Relaxed structures from a DFT study of an ordered monolayer of the carboxylic acid C13H23F3O2 (R-COOH → RCOO* + H*, R = 12,12,12-trifluorododecyl, H* on a surface anion) on bare α-Al2O3(0001)

They can include metastable forms, forms that only their symmetry keeps from distorting, and reference structures, such as a clean host or a free molecule. Many lattices were held, and may come from another functional. Learned potentials proposed many of the starting structures, and made any amorphous part.

A free molecule (13 C, 3 F, 23 H and 2 O atoms), relaxed in rev-vdW-DF2:
41
pbc="F F F"
O 0.374 0.002 -8.709
C -0.416 -0.001 -7.592
O -1.633 -0.001 -7.655
C 0.412 -0.006 -6.331
C -0.426 -0.005 -5.058
C 0.433 -0.004 -3.794
C -0.396 -0.006 -2.509
C 0.453 -0.005 -1.238
C -0.377 -0.005 0.045
C 0.469 -0.002 1.318
C -0.363 0.002 2.6
C 0.484 0.003 3.872
C -0.357 0.006 5.149
C 0.512 0.008 6.407
C -0.285 0.011 7.686
F -1.091 1.114 7.794
F -1.102 -1.083 7.793
F 0.526 0.007 8.789
H -0.233 0.004 -9.48
H 1.086 0.868 -6.37
H 1.078 -0.886 -6.373
H -1.091 0.876 -5.061
H -1.093 -0.884 -5.059
H 1.097 0.881 -3.799
H 1.1 -0.887 -3.799
H -1.063 0.877 -2.505
H -1.06 -0.891 -2.505
H 1.12 -0.888 -1.242
H 1.118 0.88 -1.243
H -1.042 -0.89 0.051
H -1.044 0.878 0.049
H 1.135 -0.887 1.317
H 1.136 0.881 1.312
H -1.029 -0.881 2.607
H -1.027 0.886 2.603
H 1.15 0.887 3.868
H 1.148 -0.882 3.871
H -1.016 -0.878 5.16
H -1.015 0.892 5.157
H 1.163 -0.882 6.438
H 1.165 0.895 6.435

A free molecule (13 C, 3 F, 23 H and 2 O atoms), relaxed in rev-vdW-DF2:
41
pbc="F F F"
O 0.952 1.051 -8.047
C 0.484 -0.145 -7.573
O 0.809 -1.212 -8.063
C -0.406 0.033 -6.372
C 0.415 -0.095 -5.075
C -0.452 0.031 -3.823
C 0.354 -0.094 -2.529
C -0.5 0.028 -1.267
C 0.31 -0.092 0.024
C -0.537 0.032 1.29
C 0.282 -0.076 2.576
C -0.56 0.043 3.846
C 0.275 -0.053 5.123
C -0.584 0.067 6.383
C 0.213 -0.021 7.658
F 1.153 0.971 7.754
F -0.585 0.085 8.765
F 0.886 -1.21 7.77
H 1.555 0.838 -8.792
H -1.174 -0.755 -6.404
H -0.899 1.017 -6.409
H 0.932 -1.07 -5.075
H 1.199 0.682 -5.063
H -1.239 -0.746 -3.842
H -0.978 1.004 -3.836
H 0.882 -1.065 -2.521
H 1.141 0.683 -2.514
H -1.286 -0.75 -1.28
H -1.03 0.999 -1.277
H 0.84 -1.063 0.033
H 1.098 0.685 0.034
H -1.072 1 1.278
H -1.319 -0.751 1.285
H 0.822 -1.042 2.586
H 1.061 0.71 2.58
H -1.107 1.004 3.835
H -1.332 -0.75 3.85
H 1.041 0.741 5.124
H 0.816 -1.015 5.14
H -1.341 -0.732 6.422
H -1.119 1.03 6.405

A slab (32 Al, 39 C, 9 F, 69 H and 54 O atoms), relaxed in rev-vdW-DF2 with the first 20 atoms held:
203
Lattice="8.9827 -3.1117 0 -1.7965 9.3351 0 0 0 42" pbc="T T F"
Al 4.492 -1.556 1
Al 0.001 0 1
Al 3.594 3.112 1
Al -0.897 4.668 1
O 7.409 -2.522 1.137
O 2.917 -0.966 1.137
O 5.79 -0.487 1.137
O 8.362 -0.103 1.137
O 1.299 1.069 1.137
O 3.871 1.453 1.137
O 6.511 2.146 1.137
O 2.019 3.702 1.137
O 4.892 4.181 1.137
O 7.464 4.565 1.137
O 0.401 5.737 1.137
O 2.972 6.121 1.137
Al 5.39 1.038 2.002
Al 0.899 2.593 2.002
Al 4.492 5.705 2.002
Al 0.001 7.261 2.002
Al 7.187 -1.037 2.295
Al 2.7 0.527 2.304
Al 6.279 3.631 2.304
Al 1.802 5.178 2.304
O 4.249 0.037 3.318
O 6.769 0.547 3.288
O -0.215 1.646 3.289
O 2.292 2.12 3.291
O 5.105 2.481 3.291
O 0.604 4.082 3.32
O 3.386 4.736 3.29
O 5.929 5.217 3.321
O -1.104 6.28 3.311
O 1.402 6.794 3.31
O 4.229 7.143 3.288
O -0.296 8.708 3.312
Al -0.004 0.063 4.196
Al 8.034 1.521 4.195
Al 3.595 3.112 4.206
Al 2.751 7.752 4.191
Al 0 7.26 4.503
Al 5.38 1.041 4.663
Al 0.909 2.602 4.666
Al 4.495 5.694 4.665
O 7.619 -2.638 5.491
O 5.585 -0.611 5.483
O 1.114 0.936 5.498
O 3.854 1.665 5.48
O 6.718 2.054 5.497
O -0.624 3.247 5.487
O 2.212 3.613 5.485
O 4.717 4.062 5.484
O 2.947 6.345 5.495
O 0.231 5.777 5.676
O -1.4 7.8 5.679
O 1.166 8.202 5.671
Al 2.723 0.606 6.539
Al 6.197 3.613 6.544
Al 7.189 -1.039 6.586
Al 1.86 5.117 6.55
Al 8.911 -3.06 6.839
Al 4.571 -1.523 6.823
Al 8.079 1.467 6.831
Al 3.594 3.114 6.847
Al -0.001 7.261 7.02
O 6.04 -2.033 7.658
O 8.622 -1.53 7.676
O 1.505 -0.444 7.724
O 4.103 -0.009 7.664
O 6.899 0.45 7.66
O 2.424 2.023 7.651
O 5.12 2.639 7.654
O 7.715 3.081 7.725
O 0.639 4.224 7.677
O 3.242 4.668 7.669
O 6.035 5.112 7.679
O 1.557 6.692 7.713
Al 5.367 1.024 8.286
Al 0.909 2.616 8.309
Al 4.511 5.695 8.314
H 1.583 -0.145 8.742
H 7.421 2.996 8.738
H 1.787 6.505 8.736
O 1.666 0.243 10.119
O 5.52 1.148 10.077
O 1.074 2.437 10.105
O 7.093 2.792 10.141
O 4.347 5.896 10.111
O 2.149 6.468 10.11
C 1.528 1.356 10.68
C 6.329 1.968 10.694
C 3.274 6.397 10.661
H 7.076 -1.382 11.797
H 3.242 3.154 11.908
H 4.522 -1.515 12.096
C 1.901 1.467 12.14
C 3.39 6.939 12.066
C 6.31 1.848 12.195
H 2.637 0.669 12.336
H -0.364 6.86 12.32
H 7.042 1.055 12.443
H 5.322 1.449 12.475
H 1.642 3.591 12.514
H 6.174 3.991 12.468
C 6.585 -2.023 12.554
C 2.436 2.827 12.593
H 5.42 6.409 12.643
H 0.998 1.202 12.723
H 2.924 6.196 12.74
C 6.633 3.123 12.976
C -0.869 6.526 13.244
H 8.4 -0.271 13.617
H -0.364 5.591 13.563
H 5.824 -0.419 13.775
H 4.231 4.494 13.812
C 6.503 -1.285 13.891
H 3.043 -0.958 14.032
C 2.976 2.751 14.023
H 6.132 3.033 13.957
H -1.236 8.507 14.035
H 3.78 1.989 14.063
C 7.846 -0.789 14.426
C -0.744 7.567 14.358
H 6.022 -1.933 14.646
C 3.524 4.075 14.552
H 2.701 4.811 14.639
H 8.475 -1.655 14.717
H 2.182 2.382 14.7
C 0.671 7.884 14.838
H 1.207 6.94 15.064
H -1.331 7.211 15.23
H 7.081 1.028 15.314
H 0.617 4.267 15.361
C 7.699 0.158 15.618
H 5.543 5.631 15.557
H 4.37 0.401 15.847
H 5.021 3.172 15.825
H 1.87 0.355 15.865
C 4.236 3.95 15.9
C 2.447 -0.566 16.085
C 0.05 3.77 16.172
H 7.132 -0.349 16.422
C 4.87 5.263 16.355
H 0.663 2.902 16.488
H 4.078 6.03 16.465
C 3.822 -0.174 16.619
H 3.525 3.591 16.668
H 4.425 -1.087 16.799
H 0.086 8.246 16.883
H -0.705 5.604 17.041
H 1.804 5.745 17.124
H 8.736 -2.462 17.301
C -0.097 4.73 17.352
H 6.464 4.424 17.551
H 3.103 1.535 17.731
H 5.598 1.727 17.657
C 5.652 5.17 17.663
C 3.744 0.647 17.906
C 1.241 5.211 17.914
H 7.227 -2.072 18.143
C 6.246 6.514 18.087
H -0.669 4.229 18.155
H 1.855 4.33 18.189
C 5.105 1.103 18.427
H 4.99 4.793 18.467
H 5.758 0.221 18.572
H 3.228 0.052 18.687
H 0.491 7 18.884
H 2.988 7.16 18.995
C 1.094 6.106 19.143
H 1.093 1.953 19.159
C 8.759 -2.865 19.435
H -1.187 8.852 19.396
H 6.837 3.05 19.475
H 4.351 2.76 19.602
C 5.014 1.888 19.736
C 2.435 6.547 19.731
H 8.472 -0.76 19.807
C 0.31 1.615 19.861
H 0.525 5.566 19.92
H 3.054 5.657 19.939
C 6.389 2.359 20.209
H 6.263 6.099 20.204
H 7.078 1.507 20.332
H 4.552 1.261 20.519
H 3.483 -1.062 20.84
F 6.171 -0.91 20.841
F 2.262 3.504 20.957
C 2.245 7.34 21.026
C 0.863 1.591 21.287
H 1.737 0.921 21.369
C 6.357 3.08 21.532
F 5.471 4.126 21.536
C 5.336 -1.613 21.693
C 1.299 2.947 21.772
F 7.587 3.612 21.844
F 0.261 3.849 21.799
H 1.667 6.754 21.761
H 0.101 1.224 21.995
F 4.258 6.639 22.109
F 6.004 2.263 22.565
F 5.139 -0.816 22.781
F 1.823 2.912 23.027

A slab (32 Al, 39 C, 9 F, 69 H and 54 O atoms), relaxed in rev-vdW-DF2 with the first 20 atoms held:
203
Lattice="-8.9827 3.1117 0 -2.6948 -7.7793 0 0 0 42" pbc="T T F"
Al -3.592 -3.111 1
Al -8.084 -1.556 1
Al 0.001 0 1
Al -4.49 1.556 1
O -4.269 -7.189 1.137
O -8.76 -5.633 1.137
O -5.887 -5.154 1.137
O -3.316 -4.77 1.137
O -10.379 -3.598 1.137
O -7.807 -3.214 1.137
O -5.167 -2.522 1.137
O -2.294 -2.043 1.137
O -9.658 -0.966 1.137
O -6.785 -0.487 1.137
O -4.214 -0.102 1.137
O -8.705 1.453 1.137
Al -1.796 -5.186 2.002
Al -6.287 -3.63 2.002
Al -2.694 -0.518 2.002
Al -7.185 1.038 2.002
Al -4.491 -5.703 2.3
Al -8.977 -4.146 2.303
Al -5.397 -1.034 2.304
Al -9.876 0.511 2.298
O -2.929 -6.176 3.329
O -7.406 -4.598 3.293
O -4.9 -4.119 3.284
O -2.098 -3.71 3.312
O -9.396 -2.551 3.289
O -6.567 -2.176 3.287
O -3.794 -1.501 3.302
O -1.286 -0.994 3.315
O -8.299 0.077 3.29
O -5.754 0.557 3.326
O -2.982 0.928 3.31
O -7.456 2.479 3.299
Al -7.181 -6.177 4.232
Al -3.64 -3.143 4.186
Al -8.086 -1.551 4.188
Al -8.94 3.087 4.199
Al -2.697 -0.514 4.512
Al -1.802 -5.189 4.657
Al -6.289 -3.623 4.658
Al -7.171 1.032 4.66
O -8.572 -5.738 5.534
O -6.078 -5.262 5.501
O -3.327 -4.53 5.485
O -10.558 -3.742 5.502
O -7.82 -2.994 5.468
O -4.957 -2.606 5.489
O -9.476 -1.058 5.458
O -6.971 -0.603 5.465
O -8.692 1.689 5.548
O -4.126 0.03 5.614
O -1.485 0.419 5.642
O -2.464 -1.985 5.665
Al -8.917 -4.105 6.497
Al -5.484 -1.042 6.505
Al -9.83 0.454 6.509
Al -4.513 -5.649 6.624
Al -11.618 -4.617 6.813
Al -3.604 -3.163 6.815
Al -8.104 -1.58 6.809
Al -7.215 -6.173 6.902
Al -2.705 -0.468 7.076
O -3.036 -6.207 7.638
O -2.054 -3.52 7.62
O -9.282 -2.668 7.621
O -6.57 -2.005 7.633
O -8.462 -0.022 7.625
O -5.67 -6.647 7.684
O -7.592 -4.634 7.7
O -4.765 -4.175 7.684
O -3.974 -1.568 7.721
O -1.128 -1.077 7.733
O -5.653 0.438 7.656
O -10.164 -5.155 7.869
Al -1.799 -5.117 8.256
Al -6.307 -3.607 8.294
Al -7.168 0.852 8.369
H -10.137 -4.597 8.74
H -4.266 -1.641 8.736
H -0.927 -1.366 8.71
O -1.963 -5.038 10.04
O -6.193 -3.426 10.069
O -7.345 0.771 10.146
O -10.413 -4.106 10.24
O -4.627 -1.787 10.167
O -9.538 1.349 10.157
C -10.919 -3.054 10.696
C -5.475 -2.54 10.701
C -8.488 1.019 10.747
H -4.645 -6.005 11.272
H -1.414 0.12 11.61
C -4.068 -6.622 11.985
C -2.605 -6.142 12.04
H -7.844 -2.871 12.041
C -5.733 -2.462 12.192
H -1.603 -2.631 12.264
C -8.473 0.904 12.259
H -2.576 -5.114 12.429
H -6.864 -4.292 12.353
H -5.789 -1.391 12.458
C -6.979 -3.229 12.629
H -9.565 -0.925 12.588
H -7.523 0.449 12.58
H -8.474 1.945 12.634
H -11.029 -3.686 12.726
H -4.827 -2.847 12.7
C -9.686 0.151 12.814
H -4.078 0.96 12.949
H -3.192 -0.529 13.302
C -4.661 -6.53 13.392
C -3.295 0.531 13.605
H -4.767 -5.465 13.679
H -9.381 -3.585 13.825
H -3.928 -6.955 14.109
C -7.303 -3.123 14.117
H -8.386 -4.995 14.187
H -3.004 -3.344 14.183
C -9.91 0.335 14.32
H -7.46 -2.063 14.399
C -8.551 -3.935 14.465
H -1.087 -1.702 14.538
H -1.926 -4.666 14.64
H -6.444 -3.477 14.721
C -2.126 -3.591 14.814
H -5.833 0.197 14.821
H -9.001 0.04 14.882
H -4.842 -1.234 15.143
C -3.719 0.614 15.071
H -6.552 -6.103 15.355
C -4.979 -0.171 15.424
H -11.076 -4.308 15.575
H -2.885 0.244 15.703
C -8.986 -3.852 15.925
H -7.386 2.056 15.944
H -4.573 -3.998 16.006
C -10.249 -4.664 16.223
H -9.159 -2.793 16.2
C -2.513 -3.398 16.282
H -3.49 -5.319 16.455
H -2.735 -2.329 16.474
H -8.164 -4.205 16.58
C -3.722 -4.256 16.668
H -7.43 -0.541 16.721
H -1.654 -3.654 16.933
C -5.323 -0.08 16.91
H -6.403 -1.95 17.015
H -5.473 0.981 17.189
C -6.554 -0.891 17.304
H -1.074 -0.468 17.423
H -4.453 -0.428 17.504
C -10.667 -4.575 17.687
H -8.989 1.297 17.843
H -6.208 -4.784 17.852
H -10.86 -3.516 17.949
C -4.16 -4.124 18.128
C -9.195 2.364 18.061
H -5.07 -6.085 18.215
H -9.816 -4.887 18.323
H -4.436 -3.072 18.341
C -5.333 -5.042 18.482
H -8.972 -1.314 18.625
H -3.305 -4.353 18.792
H -7.906 -2.709 18.838
C -6.87 -0.816 18.796
H -7.046 0.236 19.09
C -8.079 -1.67 19.172
H -2.597 -1.391 19.412
H -5.99 -1.152 19.377
C -0.577 -0.581 19.536
H -3.558 -7.307 19.721
H -7.773 -5.677 19.722
H -1.376 -2.561 19.923
C -5.732 -4.983 19.958
C -1.689 -1.507 20.031
H -3.912 0.812 20.034
H -6.018 -3.947 20.222
H -8.658 2.359 20.151
C -6.878 -5.933 20.315
F -10.683 -2.226 20.456
H -4.848 -5.214 20.584
F -9.249 -3.876 20.612
C -8.363 -1.666 20.675
C -9.493 -2.59 21.037
H -8.622 -0.66 21.041
H -7.477 -1.996 21.243
F -3.974 -2.599 21.4
C -2.023 -1.204 21.495
H -2.542 -0.237 21.579
F -6.85 1.328 21.596
C -7.218 -5.874 21.807
F -5.425 -0.308 21.902
H -7.492 -4.852 22.109
H -1.102 -1.131 22.099
C -2.889 -2.24 22.163
C -5.664 1.007 22.215
H -6.351 -6.17 22.423
F -2.201 -3.396 22.416
F -9.707 -2.668 22.381
F -3.373 -1.806 23.366
F -5.902 1.057 23.557

A slab (32 Al and 48 O atoms), relaxed in rev-vdW-DF2 with the first 20 atoms held:
80
Lattice="-8.9827 3.1117 0 -2.6948 -7.7793 0 0 0 42" pbc="T T F"
Al -3.592 -3.111 1
Al -8.084 -1.556 1
Al 0.001 0 1
Al -4.49 1.556 1
O -4.269 -7.189 1.137
O -8.76 -5.633 1.137
O -5.887 -5.154 1.137
O -3.316 -4.77 1.137
O -10.379 -3.598 1.137
O -7.807 -3.214 1.137
O -5.167 -2.522 1.137
O -2.294 -2.043 1.137
O -9.658 -0.966 1.137
O -6.785 -0.487 1.137
O -4.214 -0.102 1.137
O -8.705 1.453 1.137
Al -1.796 -5.186 2.002
Al -6.287 -3.63 2.002
Al -2.694 -0.518 2.002
Al -7.185 1.038 2.002
Al -4.491 -5.705 2.302
Al -8.982 -4.149 2.302
Al -0.897 -2.593 2.303
Al -5.389 -1.037 2.303
O -2.911 -6.16 3.3
O -7.403 -4.604 3.301
O -4.886 -4.109 3.301
O -2.082 -3.733 3.301
O -9.377 -2.554 3.301
O -6.573 -2.177 3.301
O -3.81 -1.492 3.301
O -1.293 -0.998 3.301
O -8.301 0.063 3.301
O -5.784 0.558 3.302
O -2.98 0.934 3.301
O -7.471 2.49 3.301
Al -3.593 -3.112 4.202
Al -8.084 -1.556 4.202
Al 0.001 0 4.202
Al -4.491 1.556 4.202
Al -1.796 -5.186 4.616
Al -6.287 -3.63 4.616
Al -2.694 -0.519 4.616
Al -7.186 1.037 4.616
O -6.07 -5.25 5.517
O -3.309 -4.565 5.516
O -10.561 -3.695 5.516
O -7.8 -3.009 5.516
O -4.993 -2.632 5.517
O -2.477 -2.139 5.517
O -9.485 -1.076 5.517
O -6.968 -0.583 5.517
O -4.206 0.103 5.517
O -1.4 0.48 5.517
O -8.698 1.659 5.517
O -5.891 2.036 5.517
Al -4.491 -5.705 6.52
Al -8.982 -4.149 6.52
Al -0.898 -2.593 6.521
Al -5.389 -1.037 6.521
Al -3.593 -3.112 6.805
Al -8.084 -1.556 6.805
Al 0 0 6.805
Al -4.491 1.556 6.805
O -5.666 -6.632 7.689
O -3.1 -6.258 7.688
O -10.157 -5.076 7.688
O -7.592 -4.702 7.688
O -4.707 -4.223 7.689
O -2.073 -3.52 7.689
O -9.198 -2.668 7.688
O -6.564 -1.965 7.689
O -3.999 -1.591 7.689
O -1.114 -1.111 7.689
O -8.49 -0.035 7.689
O -5.605 0.444 7.689
Al -1.796 -5.186 7.851
Al -6.287 -3.63 7.853
Al -2.695 -0.518 7.854
Al -7.186 1.037 7.853

A slab (32 Al, 39 C, 9 F, 69 H and 54 O atoms), relaxed in rev-vdW-DF2 with the first 20 atoms held:
203
Lattice="8.9827 -3.1117 0 -1.7965 9.3351 0 0 0 42" pbc="T T F"
Al 4.492 -1.556 1
Al 0.001 0 1
Al 3.594 3.112 1
Al -0.897 4.668 1
O 7.409 -2.522 1.137
O 2.917 -0.966 1.137
O 5.79 -0.487 1.137
O 8.362 -0.103 1.137
O 1.299 1.069 1.137
O 3.871 1.453 1.137
O 6.511 2.146 1.137
O 2.019 3.702 1.137
O 4.892 4.181 1.137
O 7.464 4.565 1.137
O 0.401 5.737 1.137
O 2.972 6.121 1.137
Al 5.39 1.038 2.002
Al 0.899 2.593 2.002
Al 4.492 5.705 2.002
Al 0.001 7.261 2.002
Al 7.184 -1.036 2.297
Al 2.696 0.521 2.299
Al 6.292 3.628 2.304
Al 1.795 5.187 2.301
O 4.272 0.071 3.296
O 6.79 0.557 3.319
O -0.226 1.634 3.289
O 2.298 2.119 3.276
O 5.123 2.489 3.302
O 0.602 4.054 3.319
O 3.375 4.733 3.297
O 5.895 5.224 3.278
O -1.104 6.277 3.33
O 1.393 6.775 3.317
O 4.202 7.162 3.283
O -0.278 8.705 3.291
Al 4.495 -1.535 4.182
Al 0.008 -0.001 4.16
Al 8.07 1.545 4.223
Al 3.599 3.096 4.18
Al 0.875 2.583 4.628
Al 4.508 5.692 4.606
Al 5.396 1.062 4.657
Al -0.007 7.27 4.659
O 7.577 -2.62 5.44
O 1.101 0.962 5.441
O 5.61 -0.567 5.511
O 3.86 1.674 5.481
O 2.183 3.588 5.46
O 4.695 4.073 5.491
O 7.435 4.753 5.486
O 2.979 6.386 5.464
O 1.311 8.248 5.536
O 6.723 2.037 5.579
O -0.609 3.255 5.588
O 0.268 5.621 5.624
Al 1.924 5.186 6.252
Al 7.151 -1.086 6.45
Al 2.682 0.553 6.471
Al 6.276 3.631 6.559
Al 7.122 6.22 6.712
Al 4.477 -1.479 6.818
Al 3.58 3.136 6.791
Al -0.87 4.69 6.877
O 1.478 -0.343 7.542
O 5.969 -2.004 7.646
O 8.502 -1.587 7.599
O 2.461 2.037 7.628
O 3.11 4.729 7.569
O 4.072 0.019 7.696
O 5.085 2.715 7.687
O 6.031 5.128 7.655
O 6.876 0.467 7.763
O 7.741 3.096 7.79
O 1.443 6.77 7.893
O 0.511 3.971 8.111
Al 4.471 5.692 8.189
Al 5.243 1.121 8.323
Al 0.917 2.153 8.353
Al -0.205 7.495 8.35
H 7.244 0.078 8.641
H 1.878 6.356 8.711
H 0.946 4.573 8.754
O 1.102 1.139 9.881
O 4.314 5.614 10.001
O 5.532 1.122 10.126
O -0.31 8.215 10.075
O 7.481 -0.025 10.198
O 2.053 5.642 10.178
C 1.394 0.086 10.531
C 6.628 0.724 10.727
C 3.209 5.614 10.68
H 6.454 3.297 11.71
H 1.036 2.33 11.903
H 4.803 -1.527 11.982
C 1.703 0.282 12.002
H 2.805 0.418 12.035
C 6.87 1.211 12.139
C 3.368 5.679 12.179
H 7.966 1.226 12.266
H 4.439 5.616 12.42
C 6.274 2.567 12.521
H -0.302 8.68 12.542
C 1.015 1.5 12.629
H 5.175 2.489 12.624
H 2.856 4.818 12.644
H 1.672 6.923 12.723
C 2.774 6.999 12.701
H 6.504 0.423 12.826
H -0.058 1.274 12.789
H 6.385 5.155 13.542
H 2.731 2.183 13.745
H 0.95 4.001 13.688
H -0.99 6.304 13.665
H 4.492 0.108 13.839
C 6.902 3.073 13.824
C 1.658 1.973 13.933
H 6.219 -1.81 13.981
C 3.327 7.386 14.07
C 6.326 4.39 14.341
C 0.995 3.236 14.489
C 4.498 -0.672 14.627
H 6.8 2.298 14.611
H 5.247 4.262 14.56
H 1.636 1.172 14.697
H -0.06 3.018 14.75
H 3.187 6.556 14.789
H 3.432 -0.855 14.871
H 8.225 -2.364 15.35
H 2.765 4.045 15.432
H 0.998 5.854 15.432
H -0.87 8.186 15.353
H 6.288 0.052 15.593
H 4.577 1.918 15.586
C 7.042 4.909 15.59
C 1.712 3.826 15.704
C 5.225 -0.128 15.854
C 6.441 6.201 16.145
C 1.059 5.1 16.243
C 4.614 1.162 16.395
H 7.027 4.129 16.376
H 5.38 6.026 16.411
H 1.764 3.069 16.51
H 0.009 4.885 16.529
H 5.239 -0.896 16.652
H 3.56 0.979 16.683
H 8.342 -0.53 17.15
H 1.057 0.713 17.095
H 2.849 5.908 17.155
H 1.122 7.744 17.196
H 6.431 1.911 17.301
H 4.754 3.795 17.331
C -0.001 0.523 17.365
C 1.798 5.698 17.441
C 5.374 1.735 17.589
C 8.363 -1.311 17.934
C 1.158 6.974 17.991
C 4.771 3.029 18.131
H 7.305 -1.504 18.198
H 1.856 4.942 18.249
H 7.212 5.97 18.155
H 0.104 6.767 18.262
H 5.407 0.979 18.399
H 3.713 2.851 18.405
H 1.173 2.531 18.913
H 4.738 -1.585 18.952
H 3.053 0.262 19.061
H 6.57 3.781 19.075
H -0.442 4.42 19.057
C 0.115 2.323 19.167
H 4.891 5.638 19.215
C 1.889 7.526 19.215
C 5.519 3.564 19.35
C 3.025 -0.559 19.8
C -0.527 3.577 19.766
H 7.378 0.284 19.915
H 0.142 1.529 19.936
C 4.873 4.812 19.95
H 1.933 6.744 19.995
H 0.164 8.563 19.998
H 5.566 2.775 20.122
H 3.811 4.601 20.165
H 4.757 0.152 20.937
F 3.042 2.184 20.909
H 1.173 4.213 20.992
F -0.532 6.264 20.986
F 6.644 -1.809 21.052
C 3.699 -0.114 21.101
C 0.106 3.956 21.107
H 6.622 5.527 21.059
C 5.569 5.25 21.24
C 3.039 1.078 21.738
H 3.682 -0.926 21.847
H 0.05 3.113 21.817
C -0.563 5.128 21.772
C 4.906 6.432 21.894
F 1.721 0.845 22.049
F 7.094 1.781 22.043
H 5.572 4.433 21.98
F 3.611 6.17 22.262
F 3.656 1.463 22.89
F 7.36 -2.489 23.014
F 0.029 5.463 22.953

A slab (24 Al, 26 C, 6 F, 46 H and 40 O atoms), relaxed in rev-vdW-DF2 with the first 15 atoms held:
142
Lattice="1.7966 12.4468 0 -4.4914 1.5559 0 0 0 42" pbc="T T F"
Al -4.49 1.556 1
Al -0.897 4.668 1
Al -1.796 9.335 1
O -1.574 0.59 1.137
O -3.192 2.625 1.137
O -0.621 3.009 1.137
O -2.472 5.258 1.137
O 0.401 5.737 1.137
O -1.519 7.677 1.137
O 1.121 8.369 1.137
O -0.498 10.404 1.137
O -2.417 12.344 1.137
Al -3.592 4.149 2.002
Al 0.001 7.261 2.002
Al -0.897 11.929 2.002
Al -1.795 2.07 2.315
Al -2.694 6.739 2.292
Al 0.898 9.86 2.294
O -0.21 1.619 3.322
O -2.196 3.666 3.323
O -3.865 5.604 3.32
O -1.116 6.275 3.287
O -3.1 8.326 3.28
O -0.295 8.711 3.269
O -2.017 10.972 3.286
O 0.509 11.456 3.305
O -1.177 13.382 3.311
Al -1.809 9.349 4.142
Al -0.897 4.662 4.205
Al -2.686 13.998 4.217
Al -0.01 7.276 4.594
Al -0.892 11.928 4.648
Al -3.582 4.131 4.665
O -1.538 7.844 5.443
O -3.183 9.79 5.434
O -0.658 10.264 5.442
O -1.403 0.491 5.545
O -0.603 3.243 5.512
O 0.142 5.668 5.524
O -2.406 12.572 5.544
O -3.357 2.492 5.563
O -2.261 5.177 5.552
Al -2.796 6.775 6.31
Al -1.735 2.11 6.49
Al 0.902 9.828 6.456
Al -1.746 9.268 6.694
Al 1.741 12.424 6.845
Al -0.864 4.674 6.892
O -2.221 10.778 7.52
O -3.751 5.778 7.625
O -2.813 8.114 7.604
O -0.255 8.872 7.596
O -0.376 1.534 7.689
O -2.027 3.555 7.683
O 0.622 11.306 7.718
O -1.218 13.444 7.899
Al -3.591 4.149 8.245
O -0.954 6.213 8.179
Al 0.405 7.47 8.333
Al -0.973 11.655 8.294
H -1.832 6.521 8.502
H -2.949 1.537 8.769
O 1.165 8.157 9.891
O -1.555 11.175 9.998
O -3.386 4.244 10.053
O -2.82 2.066 10.256
C -2.658 10.662 10.429
C -2.82 3.243 10.677
H 0.894 10.692 11.396
H -1.181 4.162 11.596
H -0.586 8.651 11.743
C 1.3 9.707 11.707
C -2.075 3.606 11.945
H -1.209 1.649 12.125
H -3.325 8.492 12.283
C 0.238 8.892 12.438
H -2.328 11.493 12.353
H -2.682 4.333 12.516
H -3.652 1.545 12.837
C -1.666 2.404 12.79
C 0.776 7.606 13.072
H -1.137 6.603 13.241
H -0.198 9.529 13.23
C -2.837 1.777 13.548
H -0.887 2.71 13.51
H -0.303 12.194 13.574
H -2.855 9.41 13.724
H 0.611 4.893 13.809
C -0.281 6.866 13.893
H -3.252 2.518 14.262
C -0.647 12.955 14.304
H -2.659 12.173 14.526
C 0.247 5.605 14.577
H -0.687 7.553 14.663
H -1.671 4.635 14.841
H -1.567 0.718 14.948
H -0.981 10.355 15.147
H -3.359 7.42 15.192
C -1.771 12.369 15.159
H 0.134 2.957 15.456
C -0.796 4.917 15.458
C -1.369 11.086 15.885
H -2.1 13.124 15.902
H 1.149 8.645 15.997
C -0.272 3.681 16.19
H -1.179 5.644 16.203
H -2.196 2.714 16.402
H -0.519 11.299 16.564
H -1.703 8.429 16.692
C -2.504 10.441 16.68
H -3.904 5.524 16.829
C -1.34 3 17.045
H -0.504 1.001 17.071
C -2.069 9.178 17.423
H -2.903 11.171 17.409
H 0.465 6.714 17.615
C -0.836 1.769 17.798
H -1.745 3.73 17.771
H -1.208 9.417 18.074
H -0.993 13.343 18.135
C -3.181 8.56 18.27
H 0.058 2.036 18.389
H -2.252 6.607 18.371
C -1.897 1.173 18.726
H 0.745 11.603 18.781
H 0.917 7.766 18.969
C -2.704 7.342 19.063
H -0.14 4.766 19.15
H -2.217 1.939 19.453
C 0.415 12.392 19.479
F -1.755 11.4 19.685
C 0.648 5.119 19.836
H -1.908 7.652 19.763
F -2.743 4.545 19.871
H -0.517 0.203 20.114
C -0.622 11.775 20.381
H 0.176 5.824 20.54
C -3.399 5.486 20.646
F -0.164 10.647 21
F 0.043 3.277 21.226
F -1.042 12.631 21.358
F -2.529 5.826 21.643
